Relaxed crystal structures

Ti5Al11 (P4mm), relaxed in r2SCAN:
{"group": "P4mm", "cell": {"a": 3.906, "c": 16.432}, "sites": [["Ti", "1a", 0, 0, 0], ["Ti", "1a", 0, 0, 0.2398], ["Ti", "1a", 0, 0, 0.4833], ["Ti", "1b", 0.5, 0.5, 0.4965], ["Ti", "1b", 0.5, 0.5, 0.7376], ["Al", "1a", 0, 0, 0.7412], ["Al", "1b", 0.5, 0.5, 0.2423], ["Al", "1b", 0.5, 0.5, 0.9923], ["Al", "2c", 0.5, 0, 0.1181], ["Al", "2c", 0.5, 0, 0.3662], ["Al", "2c", 0.5, 0, 0.6148], ["Al", "2c", 0.5, 0, 0.8677]]}

TiNbAl6 (P4/mmm), relaxed in r2SCAN:
{"group": "P4/mmm", "cell": {"a": 3.825, "c": 8.592}, "sites": [["Ti", "1a", 0, 0, 0], ["Nb", "1d", 0.5, 0.5, 0.5], ["Al", "1b", 0, 0, 0.5], ["Al", "1c", 0.5, 0.5, 0], ["Al", "4i", 0, 0.5, 0.2483]]}

TiNbAl6 (Cmmm), relaxed in r2SCAN:
{"group": "Cmmm", "cell": {"a": 8.586, "b": 5.413, "c": 5.412}, "sites": [["Ti", "2a", 0, 0, 0], ["Nb", "2c", 0.5, 0, 0.5], ["Al", "2b", 0.5, 0, 0], ["Al", "2d", 0, 0, 0.5], ["Al", "8m", 0.25, 0.25, 0.2489]]}

Ti2Nb3Al15 (Immm), relaxed in r2SCAN:
{"group": "Immm", "cell": {"a": 19.161, "b": 3.822, "c": 8.587}, "sites": [["Nb", "2a", 0, 0, 0], ["Ti", "4e", 0.2, 0, 0], ["Nb", "4e", 0.4, 0, 0], ["Al", "2c", 0.5, 0.5, 0], ["Al", "4f", 0.1011, 0.5, 0], ["Al", "4f", 0.299, 0.5, 0], ["Al", "4j", 0.5, 0, 0.251], ["Al", "8m", 0.1002, 0, 0.2491], ["Al", "8m", 0.2998, 0, 0.2511]]}

ZrTiAl4 (P63mc), relaxed in r2SCAN:
{"group": "P6_3mc", "cell": {"a": 5.204, "c": 8.557}, "sites": [["Zr", "2b", "1/3", "2/3", 0.063], ["Ti", "2b", "1/3", "2/3", 0.4339], ["Al", "2a", 0, 0, -0.0007], ["Al", "6c", 0.8289, 0.1711, 0.2494]]}
